Relaxed structures from a DFT study of interstitial H near the interface of Si4O5N2 on Si(001)

They can include metastable forms and reference structures, such as a clean host or a free molecule. Learned potentials proposed many of the starting structures, and made any amorphous part.

A periodic cell (H7N22O54Si154, charge +1), relaxed in r2SCAN:
237
Lattice="11.5491 0 0 0 11.5491 0 -0.5436 -0.5228 28.8671" pbc="T T T"
O 10.884 7.244 0.156
O 3.304 11.337 0.318
O 0.396 11.355 0.287
Si 10.3 11.402 0.493
Si 9.191 3.772 0.595
O 5.158 5.983 0.624
Si 4.563 7.496 0.641
Si 4.939 11.196 0.585
Si 2.176 3.58 0.679
Si 9.443 7.433 0.99
Si 2.265 7.587 1.001
Si 5.024 3.339 1.102
Si 1.843 11.355 1.107
Si 9.599 1.763 1.833
O 5.55 8.049 1.819
Si 9.555 9.565 1.948
Si 5.646 1.406 2.028
Si 1.79 5.545 2.04
Si 5.461 5.33 2.139
Si 1.848 1.834 2.223
Si 9.361 5.497 2.205
Si 5.532 9.637 2.28
Si 1.817 9.426 2.365
Si 7.65 1.716 3.296
Si 11.381 1.859 3.429
Si 11.385 5.556 3.422
Si 7.622 9.647 3.38
Si 3.77 1.804 3.536
Si 7.418 5.607 3.46
Si 11.341 9.454 3.506
Si 3.611 5.613 3.56
Si 3.689 9.579 3.723
Si 7.505 7.622 4.721
Si 7.602 -0.081 4.827
Si 7.507 3.647 4.76
Si 11.353 7.501 4.807
Si 11.382 11.445 4.78
Si 3.72 3.709 4.918
Si 11.387 3.709 4.864
Si 3.692 7.56 4.91
Si 3.696 -0.055 4.987
Si 9.416 7.54 6.146
Si 1.712 -0.08 6.213
Si 5.675 -0.109 6.217
Si 9.5 -0.106 6.196
Si 1.758 3.689 6.235
Si 5.654 3.679 6.232
Si 9.431 3.702 6.178
Si 1.724 7.549 6.198
Si 5.646 7.569 6.198
Si 9.427 5.636 7.548
Si 1.732 9.506 7.519
Si 9.457 9.486 7.517
Si 1.736 1.789 7.61
Si 5.633 1.771 7.601
Si 9.463 1.792 7.577
Si 1.756 5.637 7.579
Si 5.655 5.637 7.562
Si 5.622 9.496 7.556
Si 3.686 1.758 8.926
Si 7.544 1.764 8.95
Si 3.704 5.641 8.923
Si 11.365 5.637 8.928
Si 3.657 9.504 8.876
Si 7.546 9.503 8.913
Si 11.377 9.508 8.897
Si 11.376 1.783 8.959
Si 7.541 5.638 8.956
Si -0.167 -0.151 10.318
Si 3.664 -0.162 10.29
Si 7.53 -0.152 10.328
Si -0.166 3.701 10.295
Si 3.691 3.683 10.265
Si 7.527 3.688 10.281
Si -0.157 7.601 10.265
Si 3.667 7.604 10.259
Si 7.537 7.593 10.283
Si 9.444 3.65 11.619
Si 1.777 3.664 11.639
Si 5.603 3.691 11.634
Si 9.475 7.619 11.623
Si 5.59 7.667 11.615
Si 1.769 -0.165 11.694
Si 5.57 -0.155 11.668
Si 9.463 -0.148 11.688
Si 1.754 7.567 11.659
Si 9.489 5.623 12.839
Si 5.541 5.701 12.853
Si 5.566 1.764 13.023
Si 1.759 5.593 12.966
Si 1.75 1.761 13.064
Si 9.448 1.768 13.061
Si 1.807 9.468 13.086
Si 5.619 9.529 13.118
Si 9.454 9.5 13.079
Si 7.523 5.78 14.043
Si -0.211 5.441 14.252
Si 3.696 5.678 14.314
Si -0.18 1.712 14.446
Si 7.484 1.728 14.387
Si 3.676 1.816 14.442
Si -0.149 9.424 14.406
Si 3.716 9.464 14.535
Si 7.56 9.629 14.52
Si 7.332 3.863 15.288
Si -0.124 7.365 15.531
Si 7.531 7.551 15.594
Si -0.185 -0.232 15.817
Si 3.734 -0.096 15.823
Si -0.263 3.614 15.841
Si 3.612 3.811 15.752
Si 3.732 7.477 15.88
Si 7.621 -0.011 16.065
Si 9.066 3.855 16.756
Si 5.624 4.446 16.803
Si 9.488 7.081 16.778
Si 5.779 6.799 16.949
Si 1.683 6.877 16.936
Si 1.746 0.175 17.033
H 1.73 1.674 17.05
Si 1.704 4.369 17.075
Si 5.577 -0.04 17.32
N 9.288 5.425 17.415
Si 9.679 -0.038 17.487
O 8.3 2.757 17.789
O 1.36 7.835 18.239
O 5.354 10.107 18.211
O 6.039 3.953 18.35
N 5.649 1.34 18.447
N 9.773 7.629 18.417
O 6.279 6.97 18.508
O 9.473 10.23 18.465
O 10.236 1.114 18.55
Si 6.898 2.599 18.619
O 1.982 3.704 18.56
Si 9.7 6.002 18.951
Si 1.838 -0.061 19.369
Si 9.382 8.93 19.422
O 11.128 5.434 19.468
N 3.554 -0.11 19.625
O 3.407 8.658 19.566
Si 4.418 9.932 19.553
Si 1.799 8.365 19.695
Si 4.536 1.312 19.807
Si 7.133 7.056 19.885
N 1.04 1.479 19.964
Si 1.918 3.03 20.039
N 7.793 8.66 20.012
Si 10.863 1.314 20.053
O 7.397 2.322 20.127
N 8.482 5.919 20.127
N 1.178 9.982 20.06
N 3.477 2.514 20.588
O 1.347 7.094 20.691
O 7.553 -0.303 20.804
Si 0.441 5.69 20.825
O 10.362 9.013 20.768
O 5.403 9.699 20.813
O 10.602 -0.014 20.931
O 10.144 2.493 20.915
H 6.141 6.828 20.937
O 1.321 4.285 20.985
Si 7.007 9.743 21.06
Si 7.042 1.179 21.245
Si -0.111 10.178 21.184
N 5.362 1.149 21.365
Si 9.006 5.635 21.731
N 10.744 5.842 22.043
H 2.896 0.505 22.107
Si 3.87 1.6 22.087
O 8.605 4.149 22.232
Si 9.241 2.667 22.274
O 7.991 1.639 22.471
O 8.093 6.686 22.566
O 7.299 9.27 22.599
O 0.532 10.331 22.679
Si 7.214 7.816 23.301
O 5.624 7.414 23.352
O 10.155 2.458 23.587
O 3.925 2.035 23.667
Si 10.952 6.107 23.734
H 1.215 4.63 23.755
O 10.808 7.693 24.098
Si 0.981 10.86 24.166
H 6.989 4.488 24.252
N 0.832 5.362 24.339
O 3.18 8.083 24.315
O 2.479 -0.077 24.396
O 9.619 5.507 24.469
O 0.014 0.518 24.615
Si 4.665 7.512 24.647
Si 3.563 1.015 24.92
Si 10.464 1.643 24.941
N 7.832 7.772 24.903
N 7.024 5.057 25.087
N 0.849 9.461 25.143
Si 8.356 6.109 25.289
O 4.893 0.217 25.394
O 4.51 6.04 25.368
Si 10.881 8.725 25.352
O 9.763 9.886 25.443
Si 2.15 8.45 25.537
O 9.178 0.899 25.596
N 5.353 8.597 25.792
O 11.007 2.717 26.012
Si 1.324 5.472 25.992
Si 7.035 8.825 26.015
N 7.245 10.545 26.027
Si 5.68 5.198 26.129
O 3.074 1.919 26.18
O 1.761 7.016 26.196
Si 8.878 10.994 26.24
H 7.657 2.961 26.31
O 2.483 4.431 26.487
Si 5.866 -0.154 26.649
O 10.851 7.892 26.737
O 2.918 9.296 26.671
N 5.148 3.666 26.768
N 8.826 6.139 26.927
Si 3.47 3.253 27.038
N -0.051 5.203 27.023
Si 4.422 9.021 27.151
Si 6.581 2.783 27.269
O 6.255 1.206 27.436
Si -0.498 3.575 27.37
O 6.263 6.021 27.41
Si 10.421 6.482 27.415
O 7.418 8.375 27.538
O 9.202 11.014 27.838
Si 7.595 6.795 27.934
N 5.064 10.443 27.862
O 9.671 3.487 28.21
O 4.373 7.8 28.188
O 0.629 2.866 28.291
H 1.195 7.286 28.512
N 3.241 2.964 28.772
O 7.125 3.241 28.769

A periodic cell (H7N22O54Si154, net moment 1 μB), relaxed in r2SCAN:
237
Lattice="11.5491 0 0 0 11.5491 0 -0.5436 -0.5228 28.8671" pbc="T T T"
O 10.874 7.304 0.138
O 0.426 11.334 0.264
O 3.319 11.315 0.306
Si 10.335 11.412 0.489
Si 9.302 3.824 0.561
O 5.161 6.022 0.582
Si 4.957 11.251 0.642
Si 2.205 3.555 0.694
Si 4.573 7.529 0.651
Si 5.187 3.28 0.838
Si 2.278 7.583 1.027
Si 9.463 7.454 1.052
Si 1.864 11.346 1.113
Si 9.579 1.774 1.792
O 5.57 8.075 1.815
Si 5.476 5.232 2.038
Si 1.802 5.521 2.038
Si 9.557 9.599 1.971
Si 5.496 1.453 2.136
Si 1.853 1.813 2.241
Si 9.389 5.491 2.227
Si 5.545 9.659 2.294
Si 1.829 9.425 2.383
Si 7.597 1.724 3.248
Si 11.364 1.85 3.407
Si 7.395 5.598 3.415
Si 11.411 5.557 3.434
Si 7.622 9.648 3.399
Si 3.662 5.559 3.513
Si 11.35 9.449 3.52
Si 3.711 1.717 3.637
Si 3.7 9.558 3.744
Si 7.5 3.643 4.738
Si 7.511 7.602 4.714
Si 7.596 -0.063 4.818
Si 11.358 7.494 4.826
Si 11.368 11.443 4.79
Si 3.705 3.681 4.92
Si 11.38 3.695 4.859
Si 3.705 7.509 4.887
Si 3.655 11.44 5.058
Si 9.484 -0.113 6.2
Si 1.749 3.679 6.238
Si 5.649 3.673 6.222
Si 9.418 3.695 6.167
Si 1.741 7.529 6.196
Si 9.413 7.527 6.151
Si 5.65 7.551 6.192
Si 5.671 11.423 6.226
Si 1.677 11.427 6.257
Si 9.428 5.622 7.546
Si 1.716 9.469 7.542
Si 9.449 9.474 7.516
Si 1.73 1.777 7.613
Si 5.633 1.765 7.596
Si 9.461 1.789 7.573
Si 1.748 5.622 7.582
Si 5.651 5.622 7.557
Si 5.627 9.479 7.555
Si 3.685 1.75 8.924
Si 7.543 1.757 8.947
Si 3.702 5.631 8.922
Si 11.361 5.626 8.933
Si 3.657 9.491 8.878
Si 7.545 9.487 8.918
Si 11.363 9.482 8.91
Si 11.37 1.775 8.961
Si 7.539 5.627 8.952
Si -0.17 -0.163 10.318
Si 3.665 -0.171 10.29
Si 7.529 -0.162 10.327
Si -0.166 3.691 10.302
Si 3.691 3.674 10.266
Si 7.528 3.679 10.281
Si -0.168 7.583 10.279
Si 3.666 7.592 10.264
Si 7.538 7.579 10.286
Si 9.443 3.641 11.622
Si 1.779 3.654 11.642
Si 5.604 3.683 11.633
Si 9.469 7.605 11.633
Si 5.59 7.656 11.615
Si 1.768 -0.172 11.69
Si 5.57 -0.162 11.666
Si 9.461 -0.156 11.688
Si 1.754 7.558 11.659
Si 9.487 5.612 12.847
Si 5.544 5.692 12.854
Si 5.567 1.756 13.021
Si 1.762 5.585 12.966
Si 1.754 1.752 13.066
Si 9.448 1.758 13.063
Si 1.808 9.461 13.081
Si 5.621 9.522 13.115
Si 9.453 9.492 13.08
Si 7.522 5.77 14.052
Si -0.207 5.436 14.255
Si 3.699 5.67 14.315
Si -0.178 1.709 14.448
Si 7.484 1.722 14.389
Si 3.682 1.81 14.445
Si -0.146 9.418 14.404
Si 3.717 9.458 14.532
Si 7.561 9.622 14.522
Si 7.33 3.854 15.297
Si -0.12 7.362 15.533
Si 7.529 7.546 15.599
Si -0.179 -0.238 15.815
Si 3.745 -0.104 15.825
Si -0.258 3.612 15.843
Si 3.617 3.805 15.755
Si 3.735 7.473 15.877
Si 7.628 -0.019 16.064
Si 9.071 3.853 16.755
Si 5.626 4.443 16.81
Si 9.49 7.082 16.773
Si 1.689 6.874 16.931
Si 1.754 0.173 17.03
Si 5.777 6.793 16.951
H 1.734 1.671 17.065
Si 1.708 4.37 17.069
Si 5.59 -0.048 17.319
N 9.282 5.426 17.419
Si 9.687 -0.041 17.479
O 8.313 2.761 17.805
O 1.374 7.836 18.241
O 5.372 10.107 18.231
O 6.043 3.951 18.363
N 9.779 7.628 18.423
O 10.245 1.112 18.548
N 5.663 1.335 18.451
O 6.268 6.975 18.521
O 9.488 10.236 18.477
Si 6.907 2.6 18.62
O 1.986 3.712 18.563
Si 9.701 6.002 18.946
Si 1.85 -0.061 19.362
Si 9.397 8.932 19.423
O 11.127 5.426 19.465
N 3.564 -0.112 19.636
O 3.419 8.658 19.587
Si 4.431 9.932 19.565
Si 1.809 8.366 19.694
Si 4.547 1.311 19.804
Si 7.135 7.064 19.882
Si 10.875 1.316 20.044
N 1.051 1.481 19.965
Si 1.928 3.031 20.034
N 7.806 8.662 20.017
O 7.403 2.328 20.134
N 8.482 5.924 20.13
N 1.188 9.983 20.064
N 3.489 2.518 20.584
O 1.353 7.092 20.691
O 7.566 -0.3 20.814
Si 0.449 5.688 20.811
O 10.371 9.02 20.778
O 5.418 9.697 20.831
O 10.614 -0.006 20.936
O 10.153 2.498 20.904
O 1.328 4.285 20.987
H 6.163 6.843 20.956
Si 7.023 9.746 21.062
Si 7.05 1.184 21.247
Si -0.099 10.187 21.185
N 5.371 1.148 21.366
Si 9.012 5.629 21.722
N 10.745 5.85 22.027
H 2.897 0.519 22.105
Si 3.879 1.606 22.081
O 8.624 4.149 22.245
Si 9.258 2.664 22.265
O 8.006 1.642 22.473
O 8.106 6.657 22.607
O 7.337 9.268 22.603
O 0.545 10.351 22.683
Si 7.233 7.819 23.301
O 5.648 7.436 23.381
O 10.183 2.464 23.571
O 3.946 2.045 23.657
H 1.262 4.734 23.722
Si 10.973 6.168 23.697
O 10.805 7.761 24.014
Si 1.015 10.887 24.162
N 0.867 5.466 24.3
O 2.524 -0.083 24.386
H 7.08 4.334 24.36
O 3.225 8.09 24.354
O 9.677 5.554 24.5
O 0.065 0.556 24.619
Si 4.709 7.522 24.695
Si 3.584 1.038 24.922
Si 10.507 1.675 24.937
N 7.847 7.755 24.919
N 0.866 9.485 25.143
N 7.109 4.942 25.168
Si 8.353 6.108 25.233
Si 10.883 8.767 25.287
O 4.919 0.275 25.434
O 4.599 6.029 25.367
O 9.777 9.935 25.376
O 9.224 0.943 25.608
Si 2.189 8.508 25.555
N 5.392 8.615 25.835
O 11.048 2.783 25.975
Si 1.354 5.547 25.952
Si 7.068 8.851 26.026
N 7.281 10.563 26.023
O 3.023 1.952 26.136
Si 5.713 5.135 26.162
O 1.764 7.088 26.221
Si 8.913 11.03 26.232
O 2.475 4.471 26.392
O 10.74 7.885 26.642
Si 5.936 -0.074 26.667
O 2.963 9.379 26.659
N 5.094 3.67 26.789
Si 3.398 3.282 27.022
N 0.007 5.247 27.002
N 8.837 6.038 26.958
H 8.757 5.037 27.189
Si 4.456 9.107 27.186
O 6.503 1.306 27.305
Si -0.376 3.598 27.356
O 6.291 6.039 27.401
Si 10.507 6.51 27.434
O 7.549 8.363 27.513
O 9.257 10.988 27.814
Si 6.071 2.753 27.943
N 5.118 10.533 27.888
Si 7.555 6.822 28.023
O 9.829 3.649 28.228
O 4.388 7.87 28.204
O 0.687 2.824 28.26
O 7.432 3.483 28.447
H 1.192 7.3 28.541
N 3.183 2.988 28.726

A periodic cell (H7N22O54Si154, net moment 1 μB), relaxed in r2SCAN:
237
Lattice="11.5491 0 0 0 11.5491 0 -0.5436 -0.5228 28.8671" pbc="T T T"
O 10.885 7.254 0.152
O 0.394 11.343 0.304
O 3.294 11.316 0.322
Si 10.3 11.405 0.513
Si 9.248 3.79 0.586
O 5.139 6.017 0.616
Si 4.935 11.233 0.617
Si 2.232 3.567 0.671
Si 4.555 7.523 0.663
Si 5.162 3.348 0.925
Si 9.447 7.428 0.998
Si 2.259 7.591 1.024
Si 1.843 11.352 1.126
Si 9.591 1.77 1.838
O 5.551 8.077 1.829
Si 1.814 5.529 2.041
Si 9.546 9.561 1.961
Si 5.538 1.452 2.078
Si 5.455 5.274 2.088
Si 1.87 1.828 2.236
Si 9.375 5.494 2.219
Si 5.523 9.66 2.297
Si 1.814 9.426 2.389
Si 7.604 1.709 3.266
Si 11.385 1.852 3.421
Si 11.404 5.547 3.423
Si 7.399 5.597 3.433
Si 7.612 9.645 3.393
Si 3.644 5.591 3.543
Si 11.333 9.447 3.519
Si 3.75 1.725 3.601
Si 3.683 9.566 3.753
Si 7.501 3.638 4.741
Si 7.499 7.605 4.714
Si 7.585 -0.073 4.824
Si 11.354 7.489 4.814
Si 11.371 11.441 4.789
Si 3.712 3.682 4.907
Si 11.386 3.698 4.864
Si 3.689 7.53 4.909
Si 3.654 -0.09 5.049
Si 9.408 7.528 6.143
Si 9.482 -0.11 6.196
Si 1.758 3.676 6.234
Si 5.647 3.667 6.221
Si 9.42 3.693 6.167
Si 1.724 7.535 6.205
Si 5.643 7.555 6.198
Si 5.662 11.42 6.228
Si 1.678 11.433 6.254
Si 9.42 5.623 7.545
Si 1.707 9.478 7.545
Si 9.448 9.476 7.515
Si 1.725 1.778 7.615
Si 5.628 1.762 7.599
Si 9.457 1.788 7.577
Si 1.748 5.621 7.582
Si 5.651 5.621 7.559
Si 5.622 9.48 7.562
Si 3.681 1.749 8.925
Si 7.538 1.756 8.949
Si 3.7 5.63 8.921
Si 11.357 5.626 8.929
Si 3.65 9.492 8.877
Si 7.543 9.488 8.918
Si 11.357 9.487 8.912
Si 11.367 1.776 8.963
Si 7.536 5.626 8.955
Si -0.175 -0.162 10.32
Si 3.659 -0.171 10.289
Si 7.526 -0.162 10.327
Si -0.175 3.692 10.299
Si 3.685 3.673 10.265
Si 7.522 3.679 10.282
Si -0.172 7.583 10.275
Si 3.662 7.593 10.26
Si 7.534 7.58 10.286
Si 9.437 3.642 11.623
Si 1.771 3.656 11.64
Si 5.598 3.682 11.634
Si 9.465 7.604 11.634
Si 5.584 7.658 11.615
Si 1.764 -0.173 11.693
Si 5.565 -0.163 11.668
Si 9.456 -0.155 11.691
Si 1.748 7.557 11.66
Si 9.48 5.611 12.847
Si 5.537 5.693 12.853
Si 5.562 1.755 13.023
Si 1.755 5.584 12.967
Si 1.745 1.754 13.064
Si 9.442 1.76 13.063
Si 1.802 9.46 13.086
Si 5.615 9.521 13.117
Si 9.449 9.492 13.081
Si 7.515 5.772 14.048
Si -0.214 5.434 14.254
Si 3.692 5.671 14.314
Si -0.185 1.707 14.446
Si 7.478 1.722 14.389
Si 3.672 1.81 14.442
Si -0.154 9.418 14.408
Si 3.711 9.457 14.533
Si 7.556 9.622 14.521
Si 7.325 3.856 15.292
Si -0.127 7.359 15.533
Si 7.527 7.546 15.596
Si -0.189 -0.236 15.818
Si 3.732 -0.102 15.823
Si -0.266 3.609 15.842
Si 3.608 3.805 15.753
Si 3.73 7.471 15.879
Si 7.619 -0.017 16.066
Si 9.063 3.853 16.755
Si 5.619 4.442 16.805
Si 9.484 7.077 16.78
Si 1.68 6.873 16.935
Si 1.743 0.172 17.033
H 1.728 1.671 17.05
Si 5.775 6.795 16.951
Si 1.699 4.366 17.074
Si 5.576 -0.045 17.317
N 9.282 5.422 17.418
Si 9.678 -0.04 17.489
O 8.299 2.755 17.788
O 1.363 7.835 18.237
O 5.354 10.104 18.212
N 5.647 1.338 18.44
O 6.035 3.951 18.353
N 9.771 7.626 18.419
O 6.275 6.969 18.512
O 9.476 10.227 18.467
O 10.231 1.113 18.554
Si 6.896 2.597 18.616
O 1.978 3.702 18.56
Si 9.695 5.999 18.953
Si 1.836 -0.062 19.367
Si 9.383 8.928 19.424
O 11.125 5.431 19.467
N 3.552 -0.112 19.621
O 3.408 8.657 19.57
Si 4.419 9.931 19.554
Si 1.799 8.364 19.694
Si 4.534 1.311 19.801
Si 7.129 7.057 19.889
N 1.037 1.478 19.964
Si 1.916 3.029 20.039
N 7.792 8.661 20.011
Si 10.86 1.313 20.057
O 7.395 2.324 20.123
N 8.477 5.919 20.129
N 1.177 9.98 20.058
N 3.477 2.513 20.582
O 1.347 7.091 20.688
O 7.556 -0.3 20.795
Si 0.436 5.69 20.826
O 10.363 9.012 20.769
O 5.406 9.701 20.814
O 10.6 -0.018 20.93
O 10.142 2.491 20.92
H 6.136 6.832 20.939
O 1.317 4.283 20.983
Si 7.011 9.747 21.061
Si 7.042 1.181 21.241
Si -0.109 10.178 21.187
N 5.362 1.145 21.354
Si 9.002 5.644 21.738
N 10.739 5.854 22.038
H 2.894 0.505 22.096
Si 3.873 1.596 22.081
O 8.605 4.155 22.233
Si 9.239 2.672 22.281
O 7.988 1.644 22.468
O 8.089 6.704 22.559
O 7.313 9.285 22.597
O 0.54 10.336 22.674
Si 7.219 7.833 23.312
O 5.627 7.451 23.356
O 10.15 2.463 23.593
O 3.943 2.028 23.654
Si 10.951 6.136 23.729
H 1.184 4.635 23.762
O 10.805 7.723 24.081
Si 0.992 10.87 24.164
H 7.019 4.469 24.269
N 0.838 5.403 24.322
O 3.191 8.117 24.314
O 2.494 -0.077 24.381
O 9.619 5.531 24.459
O 0.028 0.535 24.597
Si 4.672 7.54 24.658
Si 3.575 1.017 24.918
N 7.837 7.789 24.91
Si 10.48 1.655 24.951
N 7.024 5.083 25.071
N 0.852 9.477 25.142
Si 8.358 6.122 25.294
O 4.903 0.227 25.407
O 4.515 6.062 25.357
Si 10.884 8.739 25.352
O 9.769 9.901 25.448
Si 2.161 8.477 25.54
O 9.202 0.908 25.614
N 5.357 8.615 25.811
O 11.039 2.736 26.002
Si 1.337 5.498 25.978
Si 7.039 8.838 26.032
N 7.252 10.556 26.039
O 3.064 1.936 26.147
Si 5.679 5.208 26.117
H 7.615 2.951 26.249
O 1.775 7.041 26.189
Si 8.885 11.004 26.258
O 2.49 4.444 26.425
Si 5.874 -0.138 26.672
N 5.149 3.677 26.736
O 10.856 7.89 26.724
O 2.926 9.331 26.666
N 8.834 6.142 26.927
Si 3.466 3.269 27.014
N -0.025 5.218 27.017
Si 4.422 9.048 27.172
Si 6.586 2.802 27.269
O 6.289 1.217 27.443
Si -0.444 3.583 27.373
O 6.264 6.042 27.392
Si 10.43 6.482 27.416
O 7.434 8.378 27.547
Si 7.599 6.793 27.939
N 5.067 10.466 27.883
O 9.21 11.011 27.851
O 9.741 3.516 28.22
O 4.354 7.823 28.198
O 0.659 2.854 28.291
H 1.19 7.301 28.535
N 3.229 2.984 28.718
O 7.239 3.303 28.696

A periodic cell (H7N22O54Si154, net moment 1 μB), relaxed in r2SCAN:
237
Lattice="11.5491 0 0 0 11.5491 0 -0.5436 -0.5228 28.8671" pbc="T T T"
O 10.855 7.29 0.137
O 0.417 11.334 0.284
O 3.322 11.316 0.33
Si 10.323 11.408 0.507
O 5.182 6.047 0.589
Si 4.965 11.266 0.627
Si 2.244 3.561 0.674
Si 9.329 3.763 0.699
Si 4.575 7.547 0.657
Si 5.292 3.34 0.78
Si 9.429 7.427 1.01
Si 2.278 7.581 1.026
Si 1.861 11.345 1.12
O 5.568 8.09 1.829
Si 9.649 1.753 1.872
Si 5.522 5.263 2.037
Si 1.825 5.519 2.042
Si 9.563 9.565 1.97
Si 5.556 1.495 2.086
Si 1.876 1.819 2.235
Si 9.415 5.498 2.251
Si 5.557 9.676 2.295
Si 1.833 9.42 2.388
Si 7.635 1.712 3.262
Si 7.427 5.608 3.433
Si 11.437 5.564 3.446
Si 7.636 9.653 3.406
Si 11.42 1.809 3.458
Si 3.69 5.56 3.51
Si 11.357 9.44 3.528
Si 3.759 1.731 3.6
Si 3.711 9.566 3.743
Si 7.525 3.641 4.735
Si 7.532 7.609 4.722
Si 7.617 -0.064 4.832
Si 11.394 7.492 4.838
Si 11.415 11.417 4.824
Si 3.732 3.68 4.911
Si 11.408 3.69 4.862
Si 3.732 7.513 4.882
Si 3.687 -0.091 5.04
Si 1.776 3.678 6.236
Si 5.673 3.665 6.219
Si 9.442 3.694 6.167
Si 1.774 7.534 6.204
Si 9.44 7.53 6.153
Si 5.671 7.553 6.196
Si 5.691 11.421 6.229
Si 9.512 11.434 6.207
Si 1.723 11.421 6.271
Si 9.444 5.622 7.548
Si 9.474 9.474 7.524
Si 1.752 1.778 7.617
Si 5.65 1.762 7.6
Si 9.479 1.789 7.578
Si 1.775 5.621 7.584
Si 5.674 5.62 7.558
Si 1.759 9.469 7.557
Si 5.646 9.478 7.563
Si 3.704 1.751 8.929
Si -0.169 5.627 8.93
Si 3.724 5.628 8.925
Si -0.157 9.484 8.91
Si 3.686 9.489 8.894
Si 7.565 9.486 8.921
Si -0.159 1.777 8.962
Si 7.56 1.756 8.95
Si 7.557 5.625 8.956
Si -0.151 -0.162 10.317
Si 3.682 -0.168 10.295
Si 7.545 -0.162 10.329
Si -0.153 3.693 10.299
Si 3.706 3.674 10.27
Si 7.541 3.678 10.284
Si -0.149 7.584 10.277
Si 3.687 7.588 10.269
Si 7.552 7.578 10.289
Si 9.457 3.642 11.623
Si 1.79 3.657 11.642
Si 5.617 3.682 11.639
Si 9.485 7.605 11.634
Si 5.606 7.654 11.623
Si 1.782 -0.171 11.695
Si 5.585 -0.16 11.672
Si 9.477 -0.156 11.688
Si 1.768 7.557 11.663
Si 9.498 5.612 12.847
Si 5.554 5.691 12.86
Si 5.577 1.756 13.027
Si 1.77 5.585 12.969
Si 1.76 1.755 13.067
Si 9.458 1.759 13.063
Si 1.817 9.462 13.086
Si 5.63 9.523 13.119
Si 9.464 9.494 13.081
Si 7.533 5.771 14.05
Si -0.201 5.436 14.256
Si 3.704 5.67 14.317
Si -0.171 1.71 14.448
Si 7.493 1.722 14.389
Si 3.685 1.811 14.447
Si -0.14 9.421 14.408
Si 3.724 9.46 14.534
Si 7.569 9.626 14.521
Si 7.335 3.855 15.292
Si -0.118 7.363 15.534
Si 7.535 7.548 15.592
Si -0.18 -0.234 15.819
Si 3.739 -0.101 15.828
Si -0.258 3.612 15.845
Si 3.615 3.806 15.757
Si 3.735 7.474 15.877
Si 7.625 -0.015 16.069
Si 9.068 3.853 16.758
Si 5.627 4.445 16.803
Si 9.489 7.081 16.776
Si 5.779 6.798 16.942
Si 1.687 6.878 16.938
Si 1.75 0.173 17.038
H 1.738 1.672 17.058
Si 1.705 4.371 17.076
Si 5.58 -0.042 17.325
N 9.282 5.426 17.414
Si 9.681 -0.037 17.485
O 8.303 2.761 17.798
O 1.368 7.841 18.241
O 5.356 10.11 18.226
N 5.649 1.344 18.448
O 6.04 3.957 18.355
N 9.767 7.63 18.418
O 10.234 1.12 18.548
O 6.267 6.98 18.504
O 9.477 10.233 18.467
Si 6.898 2.603 18.621
O 1.976 3.71 18.565
Si 9.686 6.003 18.949
Si 1.835 -0.057 19.373
Si 9.378 8.932 19.421
O 11.115 5.432 19.464
N 3.552 -0.106 19.63
O 3.405 8.664 19.585
Si 4.418 9.937 19.566
Si 1.795 8.37 19.701
Si 4.532 1.319 19.806
Si 7.119 7.066 19.88
N 1.034 1.484 19.968
Si 1.91 3.035 20.042
N 7.787 8.667 20.008
Si 10.856 1.32 20.052
O 7.394 2.331 20.13
N 8.461 5.922 20.12
N 1.173 9.986 20.068
N 3.471 2.521 20.584
O 1.335 7.096 20.691
O 7.55 -0.294 20.8
Si 0.423 5.695 20.823
O 10.355 9.016 20.768
O 5.405 9.706 20.827
O 10.588 -0.012 20.921
O 10.139 2.497 20.921
H 6.125 6.843 20.93
O 1.305 4.29 20.986
Si 7.012 9.751 21.064
Si 7.037 1.187 21.247
Si -0.123 10.185 21.186
N 5.357 1.158 21.363
Si 8.98 5.641 21.726
N 10.714 5.865 22.025
H 2.894 0.505 22.093
Si 3.862 1.605 22.083
O 8.595 4.154 22.23
Si 9.236 2.674 22.281
O 7.988 1.644 22.473
O 8.057 6.685 22.561
O 7.329 9.284 22.599
O 0.505 10.354 22.682
O 5.605 7.484 23.343
Si 7.204 7.832 23.305
O 10.145 2.476 23.597
O 3.905 2.048 23.654
Si 10.918 6.176 23.708
H 1.177 4.709 23.752
O 10.756 7.766 24.035
Si 0.962 10.884 24.169
H 7.024 4.397 24.298
N 0.809 5.471 24.308
O 3.172 8.133 24.327
O 2.47 -0.077 24.365
O 9.607 5.553 24.462
O 0.012 0.555 24.625
Si 4.658 7.563 24.654
Si 3.532 1.03 24.911
N 7.795 7.753 24.915
Si 10.457 1.674 24.963
N 7.06 4.948 25.146
N 0.825 9.488 25.146
O 4.534 6.06 25.299
Si 8.331 6.098 25.3
Si 10.851 8.754 25.326
O 4.865 0.249 25.398
O 9.745 9.922 25.425
O 9.172 0.932 25.617
Si 2.147 8.509 25.552
N 5.338 8.636 25.813
O 10.98 2.765 26.023
Si 1.286 5.55 25.965
Si 7.022 8.836 26.032
N 7.245 10.554 26.02
O 2.971 1.93 26.135
Si 5.647 5.177 26.099
O 1.758 7.078 26.211
Si 8.872 11.02 26.255
O 2.41 4.464 26.38
Si 5.891 -0.091 26.625
N 5.009 3.688 26.676
O 10.791 7.875 26.676
O 2.916 9.378 26.664
N 8.791 6.095 26.944
Si 3.34 3.284 26.989
N -0.051 5.24 27.016
O 6.438 1.313 27.225
H 7.955 4.029 27.226
Si 4.416 9.113 27.172
Si -0.412 3.597 27.396
O 6.217 6.062 27.351
Si 10.391 6.484 27.411
O 7.431 8.372 27.542
Si 6.043 2.798 27.757
O 9.215 11.007 27.845
Si 7.553 6.786 27.947
N 5.081 10.545 27.868
O 7.481 3.594 27.96
O 0.751 2.858 28.224
O 4.359 7.901 28.219
O 9.859 3.544 28.358
H 1.189 7.286 28.544
N 3.236 3 28.717
